Relaxed structures from a DFT study of perovskite BaTiO3 with 1 Ga for Ti and 1 Nb for Ti in 8 formula units; lowest arrangement found, stress-free

They can include metastable forms, forms that only their symmetry keeps from distorting, and reference structures, such as a clean host or a free molecule. Many lattices were held, and may come from another functional. Learned potentials proposed many of the starting structures, and made any amorphous part.

A crystal, started in the perovskite structure (8 Ba, 1 Ga, 1 Nb, 24 O and 6 Ti atoms), loosely relaxed in PBEsol with the lattice free:
40
Lattice="7.9919 0 0.0037 0 7.9957 0.0047 0.0037 0.0047 7.9844" pbc="T T T"
O 2.017 1.985 0.012
O 6.013 2.027 0.053
O 2.009 5.982 0.052
O 6.003 6.02 0.054
Ti 5.91 1.937 1.916
Ti 5.937 5.933 1.947
O 6.019 0.045 2.02
O 0.062 2 2.014
O 4.05 2 2.016
Ti 1.913 2.063 1.975
O 2.021 3.936 1.998
O 6.02 4.041 2.022
O 0.03 6.002 2.006
O 4.05 5.999 2.008
Ti 1.935 6.074 1.992
O 2.021 7.976 2
O 2.019 1.987 3.999
Ba 3.987 4.036 3.968
Ba 7.977 4.046 3.976
O 2.011 5.984 3.952
O 6.005 6.021 4.022
Ba 3.99 7.942 3.972
Ba 7.971 7.948 3.981
O 6.015 2.03 4.053
Ti 5.973 1.94 5.908
Ti 5.99 5.922 5.933
O 2.005 0.031 5.991
O 5.998 0.079 6.01
O 0.011 2.018 6.006
Nb 1.985 2 5.974
O 4.011 2.018 6.007
O 2.005 3.972 5.993
O 5.998 4.034 6.013
Ga 1.995 5.998 5.986
O 4.049 6.016 6.002
O 7.953 6.016 6.004
Ba 3.988 4.038 7.979
Ba 7.972 4.048 7.981
Ba 3.99 7.946 7.979
Ba 7.966 7.954 7.982

A crystal, started in the perovskite structure (Ba8GaNbTi6O24), relaxed in PBEsol with the lattice free:
{"group": "Cm", "cell": {"a": 11.285, "b": 11.278, "c": 8.026, "beta": 90.13}, "sites": [["Ba", "2a", 0.0014, 0, 0.9913], ["Ba", "2a", 0.0014, 0, 0.5027], ["Ba", "2a", 0.0025, 0.5, 0.503], ["Ba", "2a", 0.0028, 0.5, 0.9909], ["Ba", "4b", 0.2522, 0.2509, 0.5029], ["Ba", "4b", 0.2524, 0.2511, 0.9913], ["Ga", "2a", 0.2509, 0, 0.7498], ["Nb", "2a", 0.2519, 0, 0.25], ["O", "2a", 0.2479, 0.5, 0.5072], ["O", "2a", 0.248, 0.5, 0.0077], ["O", "2a", 0.25, 0, 0.0054], ["O", "2a", 0.25, 0, 0.4971], ["O", "4b", 0.1207, 0.3726, 0.2538], ["O", "4b", 0.1219, 0.1274, 0.7522], ["O", "4b", 0.1235, 0.1246, 0.2522], ["O", "4b", 0.1236, 0.3741, 0.7529], ["O", "4b", 0.3713, 0.3768, 0.2539], ["O", "4b", 0.3721, 0.3773, 0.753], ["O", "4b", 0.3739, 0.1259, 0.2522], ["O", "4b", 0.3774, 0.1282, 0.7521], ["O", "4b", 0.4992, 0.2511, 0.0097], ["O", "4b", 0.4992, 0.2511, 0.5048], ["Ti", "2a", 0.2564, 0.5, 0.74], ["Ti", "2a", 0.2603, 0.5, 0.2407], ["Ti", "4b", 0.0041, 0.253, 0.7383], ["Ti", "4b", 0.0065, 0.2538, 0.24]]}

A crystal, started in the perovskite structure (Ba8GaNbTi6O24), relaxed in r2SCAN+rVV10 with the lattice free:
{"group": "Cm", "cell": {"a": 11.32, "b": 11.312, "c": 8.056, "beta": 90.14}, "sites": [["Ba", "2a", 0.0015, 0, 0.9914], ["Ba", "2a", 0.0016, 0, 0.5028], ["Ba", "2a", 0.0022, 0.5, 0.5031], ["Ba", "2a", 0.0025, 0.5, 0.9912], ["Ba", "4b", 0.2521, 0.2507, 0.503], ["Ba", "4b", 0.2523, 0.2509, 0.9915], ["Ga", "2a", 0.2511, 0, 0.7497], ["Nb", "2a", 0.2521, 0, 0.25], ["O", "2a", 0.248, 0.5, 0.5079], ["O", "2a", 0.2481, 0.5, 0.0084], ["O", "2a", 0.25, 0, 0.0056], ["O", "2a", 0.2501, 0, 0.4969], ["O", "4b", 0.1204, 0.3722, 0.2537], ["O", "4b", 0.1221, 0.1272, 0.752], ["O", "4b", 0.1232, 0.3738, 0.7527], ["O", "4b", 0.1236, 0.1247, 0.252], ["O", "4b", 0.3712, 0.3771, 0.2537], ["O", "4b", 0.3718, 0.3776, 0.7528], ["O", "4b", 0.3738, 0.1256, 0.2521], ["O", "4b", 0.3771, 0.1279, 0.7519], ["O", "4b", 0.4993, 0.251, 0.5056], ["O", "4b", 0.4993, 0.251, 0.0105], ["Ti", "2a", 0.2569, 0.5, 0.7395], ["Ti", "2a", 0.2607, 0.5, 0.2403], ["Ti", "4b", 0.0044, 0.2532, 0.7378], ["Ti", "4b", 0.0067, 0.2538, 0.2395]]}

A crystal, started in the perovskite structure (Ba8GaNbTi6O24), relaxed in LDA with the lattice free:
{"group": "Cm", "cell": {"a": 11.187, "b": 11.183, "c": 7.926, "beta": 90.06}, "sites": [["Ba", "2a", 0.0006, 0, 0.5036], ["Ba", "2a", 0.0007, 0, 0.9923], ["Ba", "2a", 0.0024, 0.5, 0.5038], ["Ba", "2a", 0.0027, 0.5, 0.9921], ["Ba", "4b", 0.2517, 0.2511, 0.5036], ["Ba", "4b", 0.2519, 0.2513, 0.9923], ["Ga", "2a", 0.2508, 0, 0.7502], ["Nb", "2a", 0.2513, 0, 0.2502], ["O", "2a", 0.2483, 0.5, 0.505], ["O", "2a", 0.2484, 0.5, 0.0053], ["O", "2a", 0.2502, 0, 0.4982], ["O", "2a", 0.2503, 0, 0.0038], ["O", "4b", 0.1217, 0.3732, 0.2529], ["O", "4b", 0.1223, 0.1274, 0.7517], ["O", "4b", 0.1237, 0.1248, 0.2517], ["O", "4b", 0.1246, 0.3747, 0.7523], ["O", "4b", 0.3721, 0.3764, 0.2529], ["O", "4b", 0.3731, 0.3768, 0.7523], ["O", "4b", 0.3745, 0.1261, 0.2517], ["O", "4b", 0.3777, 0.128, 0.7516], ["O", "4b", 0.4994, 0.251, 0.0074], ["O", "4b", 0.4994, 0.251, 0.5026], ["Ti", "2a", 0.2543, 0.5, 0.7428], ["Ti", "2a", 0.2589, 0.5, 0.2432], ["Ti", "4b", 0.0028, 0.2519, 0.7414], ["Ti", "4b", 0.0053, 0.2536, 0.2426]]}
